Relaxed structures: P63/mmc Ti(10-10) on P-4m2 Ga2AsP(100) [zincblende (110)]

8 cells of Ti(10-10) on 5 of Ga2AsP(100), with [1-216] along [02-1]; the film is strained by +1.8% and −1.7% in the plane and +0.0% along its normal. The learned potential PET-MAD placed the film on the substrate, for up to three pairs of terminations. DFT then relaxed up to 6 Å on each side of the interface, with the rest of the substrate held and the rest of the film rigid, and the same atoms of each slab alone.

The interface (As30Ga60P30Ti80), relaxed in r2SCAN+rVV10:
200
Lattice="-7.8245 5.5611 0 -3.9122 -11.1223 0 0 0 48" pbc="T T F"
As -3.912 -10.952 6.92
As -7.824 -5.391 6.92
As -3.912 -5.391 6.92
As -7.824 0.17 6.92
As -3.912 0.17 6.92
Ga -9.781 -6.575 7.656
Ga -5.869 -6.575 7.656
Ga -9.781 -1.014 7.656
Ga -5.869 -1.014 7.656
Ga -1.956 -1.014 7.656
Ga -3.906 -9.687 9.042
Ga -7.818 -4.126 9.042
Ga -3.906 -4.126 9.042
Ga -7.818 1.435 9.042
Ga -3.906 1.435 9.042
P -5.863 -8.339 9.189
P -9.775 -2.777 9.189
P -5.863 -2.777 9.189
P -1.951 -2.777 9.189
P -5.863 2.784 9.189
As -3.908 -11.084 11.082
Ga -5.864 -6.972 11.14
As -7.821 -5.523 11.082
As -3.908 -5.523 11.082
Ga -9.776 -1.411 11.14
Ga -5.864 -1.411 11.14
Ga -1.952 -1.411 11.14
As -7.821 0.038 11.082
As -3.908 0.038 11.082
Ga -5.864 4.15 11.14
Ga -3.912 -9.683 13.067
P -5.868 -8.342 13.067
Ga -7.825 -4.122 13.067
Ga -3.912 -4.122 13.067
P -9.781 -2.781 13.067
P -5.868 -2.781 13.067
P -1.956 -2.781 13.067
Ga -7.825 1.439 13.067
Ga -3.912 1.439 13.067
P -5.868 2.781 13.067
Ga -5.868 -7 15.023
As -7.824 -5.561 15.023
As -3.912 -5.561 15.023
Ga -9.781 -1.439 15.023
Ga -5.868 -1.439 15.023
Ga -1.956 -1.439 15.023
As -7.824 0 15.023
As -3.912 0 15.023
As 0 0 15.023
Ga -5.868 4.122 15.023
Ga -3.912 -9.683 16.98
P -5.868 -8.342 16.98
Ga -7.825 -4.122 16.98
Ga -3.912 -4.122 16.98
P -9.781 -2.781 16.98
P -5.868 -2.781 16.98
P -1.956 -2.781 16.98
Ga -7.825 1.439 16.98
Ga -3.912 1.439 16.98
P -5.868 2.781 16.98
Ga -5.868 -7 18.936
As -7.824 -5.561 18.936
As -3.912 -5.561 18.936
Ga -9.781 -1.439 18.936
Ga -5.868 -1.439 18.936
Ga -1.956 -1.439 18.936
As -7.824 0 18.936
As -3.912 0 18.936
As 0 0 18.936
Ga -5.868 4.122 18.936
Ga -3.912 -9.683 20.892
P -5.868 -8.342 20.892
Ga -7.825 -4.122 20.892
Ga -3.912 -4.122 20.892
P -9.781 -2.781 20.892
P -5.868 -2.781 20.892
P -1.956 -2.781 20.892
Ga -7.825 1.439 20.892
Ga -3.912 1.439 20.892
P -5.868 2.781 20.892
Ga -5.868 -7 22.848
As -7.824 -5.561 22.848
As -3.912 -5.561 22.848
Ga -9.781 -1.439 22.848
Ga -5.868 -1.439 22.848
Ga -1.956 -1.439 22.848
As -7.824 0 22.848
As -3.912 0 22.848
As 0 0 22.848
Ga -5.868 4.122 22.848
Ga -3.889 -9.644 24.734
P -5.88 -8.413 24.704
Ga -7.76 -4.084 24.762
Ga -3.894 -4.094 24.816
P -9.749 -2.814 24.766
P -5.85 -2.759 24.814
Ga -7.867 1.425 24.845
Ga -3.959 1.411 24.816
P -5.898 2.761 24.776
P -1.954 -2.717 24.913
Ga -5.919 -7.114 26.621
Ga -9.711 -6.87 26.575
As -3.941 -5.62 26.712
As -7.726 -5.521 26.687
As -11.639 -5.394 26.718
Ga -9.864 -1.544 26.741
As -7.904 -0.09 26.821
As -4.023 0.032 26.833
Ga -5.889 -1.522 26.855
Ga -1.885 -1.236 26.867
P -6.207 -8.573 28.487
Ga -8.574 1.455 28.59
P -5.603 3.387 28.694
Ga -3.99 -9.852 28.887
Ga -3.192 -4.771 28.866
Ga -4.871 1.04 28.938
Ga -7.087 -5.366 29.038
P -6.232 -2.639 29.026
P -10.293 -2.229 29.094
P -1.698 -1.538 29.251
Ti -4.869 -7.054 29.858
Ti -7.241 -0.353 29.919
Ti -4.047 -1.707 29.959
Ti -2.384 0.837 30.249
Ti -9.568 -5.846 30.335
Ti -8.359 -3.236 30.337
Ti -7.756 -7.986 30.531
Ti -6.885 2.432 30.464
Ti -4.956 -4.31 30.623
Ti -1.861 -3.482 30.885
Ti -2.402 -6.252 31.084
Ti -0.46 -0.754 31.24
Ti -3.417 -8.96 31.281
Ti -5.008 0.507 31.4
Ti -7.174 -5.506 31.517
Ti -6.205 -2.133 31.549
Ti -7.534 0.819 32.65
Ti -6.05 3.819 32.65
Ti -6.012 -8.734 32.743
Ti -4.834 -6.164 32.689
Ti -3.883 -3.04 32.82
Ti -9.325 -4.507 32.911
Ti -2.915 -0.449 32.853
Ti -8.435 -1.77 32.999
Ti -6.543 -3.875 33.648
Ti -1.057 -2.406 33.572
Ti -4.181 -10.777 33.693
Ti -2.295 -5.178 33.711
Ti -3.255 -8.041 33.806
Ti -4.735 1.658 33.763
Ti -7.574 -6.584 33.86
Ti -5.663 -1.043 33.861
Ti -5.395 -7.318 35.409
Ti -9.796 -5.927 35.409
Ti -4.417 -4.537 35.409
Ti -8.818 -3.147 35.409
Ti -3.439 -1.756 35.409
Ti -7.84 -0.366 35.409
Ti -2.461 1.024 35.409
Ti -6.862 2.414 35.409
Ti -3.683 -9.402 36.252
Ti -8.084 -8.012 36.252
Ti -2.705 -6.622 36.252
Ti -7.106 -5.231 36.252
Ti -1.726 -3.841 36.252
Ti -6.128 -2.451 36.252
Ti -0.748 -1.06 36.252
Ti -5.15 0.33 36.252
Ti -5.892 -8.709 37.946
Ti -4.914 -5.928 37.946
Ti -9.315 -4.538 37.946
Ti -3.936 -3.147 37.946
Ti -8.337 -1.757 37.946
Ti -2.958 -0.367 37.946
Ti -7.359 1.023 37.946
Ti -6.381 3.804 37.946
Ti -4.18 -10.789 38.754
Ti -3.201 -8.009 38.754
Ti -7.603 -6.619 38.754
Ti -2.224 -5.228 38.754
Ti -6.625 -3.838 38.754
Ti -1.245 -2.448 38.754
Ti -5.647 -1.057 38.754
Ti -4.669 1.723 38.754
Ti -5.405 -7.333 40.351
Ti -9.806 -5.942 40.351
Ti -4.427 -4.552 40.351
Ti -8.828 -3.162 40.351
Ti -3.449 -1.772 40.351
Ti -7.85 -0.381 40.351
Ti -2.471 1.009 40.351
Ti -6.872 2.399 40.351
Ti -3.694 -9.409 41.145
Ti -8.096 -8.018 41.145
Ti -2.716 -6.628 41.145
Ti -7.118 -5.238 41.145
Ti -1.738 -3.848 41.145
Ti -6.14 -2.457 41.145
Ti -0.76 -1.067 41.145
Ti -5.162 0.323 41.145

The strained slab of P63/mmc Ti(10-10) alone (Ti80), relaxed in r2SCAN+rVV10:
80
Lattice="-7.8245 5.5611 0 -3.9122 -11.1223 0 0 0 24" pbc="T T F"
Ti -5.378 -7.266 6.62
Ti -9.78 -5.875 6.62
Ti -4.4 -4.485 6.62
Ti -8.802 -3.095 6.62
Ti -3.422 -1.705 6.62
Ti -7.824 -0.314 6.62
Ti -2.444 1.076 6.62
Ti -6.846 2.466 6.62
Ti -3.667 -9.351 7.423
Ti -8.068 -7.961 7.423
Ti -2.688 -6.571 7.423
Ti -7.09 -5.18 7.423
Ti -1.71 -3.79 7.423
Ti -6.112 -2.4 7.423
Ti -0.732 -1.01 7.423
Ti -5.134 0.381 7.423
Ti -5.868 -8.656 9.053
Ti -4.889 -5.875 9.053
Ti -9.291 -4.485 9.053
Ti -3.911 -3.095 9.053
Ti -8.313 -1.704 9.053
Ti -2.933 -0.314 9.053
Ti -7.335 1.076 9.053
Ti -6.357 3.857 9.053
Ti -4.156 -10.741 9.883
Ti -3.178 -7.96 9.883
Ti -7.579 -6.57 9.883
Ti -2.2 -5.18 9.883
Ti -6.601 -3.79 9.883
Ti -1.221 -2.399 9.883
Ti -5.623 -1.009 9.883
Ti -4.645 1.772 9.883
Ti -5.377 -7.265 11.575
Ti -9.778 -5.875 11.575
Ti -4.399 -4.484 11.575
Ti -8.8 -3.094 11.575
Ti -3.421 -1.704 11.575
Ti -7.822 -0.313 11.575
Ti -2.443 1.077 11.575
Ti -6.844 2.467 11.575
Ti -3.665 -9.35 12.418
Ti -8.066 -7.959 12.418
Ti -2.687 -6.569 12.418
Ti -7.088 -5.179 12.418
Ti -1.709 -3.788 12.418
Ti -6.11 -2.398 12.418
Ti -0.731 -1.008 12.418
Ti -5.132 0.382 12.418
Ti -5.874 -8.656 14.112
Ti -4.896 -5.875 14.112
Ti -9.297 -4.485 14.112
Ti -3.918 -3.095 14.112
Ti -8.319 -1.704 14.112
Ti -2.94 -0.314 14.112
Ti -7.341 1.076 14.112
Ti -6.363 3.857 14.112
Ti -4.162 -10.737 14.92
Ti -3.184 -7.956 14.92
Ti -7.585 -6.566 14.92
Ti -2.206 -5.175 14.92
Ti -6.607 -3.785 14.92
Ti -1.228 -2.395 14.92
Ti -5.629 -1.005 14.92
Ti -4.651 1.776 14.92
Ti -5.387 -7.28 16.518
Ti -9.788 -5.89 16.518
Ti -4.409 -4.499 16.518
Ti -8.81 -3.109 16.518
Ti -3.431 -1.719 16.518
Ti -7.832 -0.329 16.518
Ti -2.453 1.062 16.518
Ti -6.854 2.452 16.518
Ti -3.677 -9.356 17.312
Ti -8.078 -7.966 17.312
Ti -2.699 -6.575 17.312
Ti -7.1 -5.185 17.312
Ti -1.721 -3.795 17.312
Ti -6.122 -2.405 17.312
Ti -0.742 -1.014 17.312
Ti -5.144 0.376 17.312

The interface (As30Ga60P30Ti80), relaxed in r2SCAN+rVV10:
200
Lattice="-7.8245 5.5611 0 -3.9122 -11.1223 0 0 0 48" pbc="T T F"
P -5.868 -8.175 6.935
P -9.78 -2.614 6.935
P -5.868 -2.614 6.935
P -1.956 -2.614 6.935
P -5.868 2.947 6.935
Ga -3.914 -9.314 7.476
Ga -7.826 -3.753 7.476
Ga -3.914 -3.753 7.476
Ga -7.826 1.808 7.476
Ga -3.914 1.808 7.476
Ga -5.863 -7.006 9.003
As -7.82 -5.57 9.047
As -3.908 -5.57 9.047
Ga -9.775 -1.445 9.003
Ga -5.863 -1.445 9.003
Ga -1.951 -1.445 9.003
As -7.82 -0.009 9.047
As -3.908 -0.009 9.047
Ga -5.863 4.116 9.003
As -7.82 5.553 9.047
Ga -3.91 -9.679 11.018
P -5.867 -8.326 11.004
Ga -7.823 -4.118 11.018
Ga -3.91 -4.118 11.018
P -9.779 -2.765 11.004
P -5.867 -2.765 11.004
P -1.955 -2.765 11.004
Ga -7.823 1.444 11.018
Ga -3.91 1.443 11.018
P -5.867 2.796 11.004
Ga -5.868 -7 12.965
As -7.824 -5.561 12.965
As -3.912 -5.561 12.965
Ga -9.781 -1.439 12.965
Ga -5.868 -1.439 12.965
Ga -1.956 -1.439 12.965
As -7.824 0 12.965
As -3.912 0 12.965
As 0 0 12.965
Ga -5.868 4.122 12.965
Ga -3.912 -9.683 14.921
P -5.868 -8.342 14.921
Ga -7.825 -4.122 14.921
Ga -3.912 -4.122 14.921
P -9.781 -2.781 14.921
P -5.868 -2.781 14.921
P -1.956 -2.781 14.921
Ga -7.825 1.439 14.921
Ga -3.912 1.439 14.921
P -5.868 2.781 14.921
Ga -5.868 -7 16.877
As -7.824 -5.561 16.877
As -3.912 -5.561 16.877
Ga -9.781 -1.439 16.877
Ga -5.868 -1.439 16.877
Ga -1.956 -1.439 16.877
As -7.824 0 16.877
As -3.912 0 16.877
As 0 0 16.877
Ga -5.868 4.122 16.877
Ga -3.912 -9.683 18.833
P -5.868 -8.342 18.833
Ga -7.825 -4.122 18.833
Ga -3.912 -4.122 18.833
P -9.781 -2.781 18.833
P -5.868 -2.781 18.833
P -1.956 -2.781 18.833
Ga -7.825 1.439 18.833
Ga -3.912 1.439 18.833
P -5.868 2.781 18.833
Ga -5.868 -7 20.789
As -7.824 -5.561 20.789
As -3.912 -5.561 20.789
Ga -9.781 -1.439 20.789
Ga -5.868 -1.439 20.789
Ga -1.956 -1.439 20.789
As -7.824 0 20.789
As -3.912 0 20.789
As 0 0 20.789
Ga -5.868 4.122 20.789
Ga -3.912 -9.683 22.745
P -5.868 -8.342 22.745
Ga -7.825 -4.122 22.745
Ga -3.912 -4.122 22.745
P -9.781 -2.781 22.745
P -5.868 -2.781 22.745
P -1.956 -2.781 22.745
Ga -7.825 1.439 22.745
Ga -3.912 1.439 22.745
P -5.868 2.781 22.745
Ga -1.934 -1.394 24.632
As -3.92 -0.053 24.629
Ga -9.698 -6.992 24.684
Ga -5.849 -6.979 24.707
As -7.806 -5.54 24.725
Ga -5.915 -1.457 24.709
Ga -9.817 -1.443 24.718
As -7.85 -0.014 24.681
As -7.776 5.513 24.669
As -3.914 -5.504 24.799
Ga -7.758 1.589 26.473
Ga -3.977 -9.765 26.609
P -5.853 -8.369 26.616
P -1.882 -2.631 26.598
Ga -3.898 1.37 26.555
P -5.755 2.793 26.611
Ga -3.891 -3.907 26.694
P -9.868 -2.834 26.679
P -6.009 -2.748 26.695
Ga -7.87 -4.188 26.756
As -4.296 -0.321 28.352
Ga -2.623 -7.011 28.511
As -7.603 0.612 28.624
Ga -5.142 -7.642 28.776
Ga -6.707 -1.852 28.838
Ga -1.925 -1.725 28.807
As -8.164 -5.509 28.912
As -4.367 -10.605 28.974
Ga -5.186 2.872 28.964
As -3.606 -4.444 29.069
Ti -2.962 1.19 29.89
Ti -5.957 -4.571 30.041
Ti -9.173 -3.211 29.952
Ti -4.257 -1.979 30.266
Ti -10.304 -6.157 30.373
Ti -7.584 2.451 30.444
Ti -8.788 -0.485 30.467
Ti -6.86 -7.194 30.599
Ti -5.825 0.256 30.568
Ti -3.745 -6.396 30.852
Ti -4.398 -9.066 31.064
Ti -2.402 -3.65 31.177
Ti -1.46 -0.746 31.233
Ti -6.908 -2.312 31.324
Ti -8.147 -5.029 31.544
Ti -5.147 2.73 31.477
Ti -9.452 -2.05 32.649
Ti -6.776 -9.012 32.691
Ti -4 -0.463 32.708
Ti -8.034 0.925 32.701
Ti -5.801 -5.933 32.799
Ti -4.842 -3.326 32.818
Ti -7.324 3.783 32.891
Ti -10.371 -4.619 32.983
Ti -8.479 -6.748 33.635
Ti -3.011 -5.284 33.569
Ti -2.186 -2.51 33.627
Ti -4.232 -8.052 33.696
Ti -6.638 -1.211 33.733
Ti -7.571 -3.911 33.818
Ti -1.27 0.226 33.769
Ti -5.607 1.662 33.817
Ti -6.34 -7.4 35.383
Ti -10.742 -6.01 35.383
Ti -5.362 -4.62 35.383
Ti -9.763 -3.229 35.383
Ti -4.384 -1.839 35.383
Ti -8.785 -0.449 35.383
Ti -3.406 0.941 35.383
Ti -7.807 2.332 35.383
Ti -4.628 -9.485 36.226
Ti -3.65 -6.704 36.226
Ti -8.051 -5.314 36.226
Ti -2.672 -3.924 36.226
Ti -7.073 -2.534 36.226
Ti -1.694 -1.143 36.226
Ti -6.095 0.247 36.226
Ti -5.117 3.028 36.226
Ti -6.837 -8.791 37.92
Ti -5.859 -6.011 37.92
Ti -10.26 -4.62 37.92
Ti -4.881 -3.23 37.92
Ti -9.282 -1.84 37.92
Ti -3.903 -0.45 37.92
Ti -8.304 0.941 37.92
Ti -7.326 3.721 37.92
Ti -4.147 -8.092 38.728
Ti -8.548 -6.701 38.728
Ti -3.169 -5.311 38.728
Ti -7.57 -3.921 38.728
Ti -2.191 -2.53 38.728
Ti -6.592 -1.14 38.728
Ti -1.213 0.25 38.728
Ti -5.614 1.64 38.728
Ti -6.35 -7.415 40.325
Ti -10.752 -6.025 40.325
Ti -5.372 -4.635 40.325
Ti -9.774 -3.245 40.325
Ti -4.394 -1.854 40.325
Ti -8.795 -0.464 40.325
Ti -3.416 0.926 40.325
Ti -7.817 2.317 40.325
Ti -4.64 -9.492 41.12
Ti -3.662 -6.711 41.12
Ti -8.063 -5.321 41.12
Ti -2.684 -3.93 41.12
Ti -7.085 -2.54 41.12
Ti -1.706 -1.15 41.12
Ti -6.107 0.24 41.12
Ti -5.129 3.021 41.12
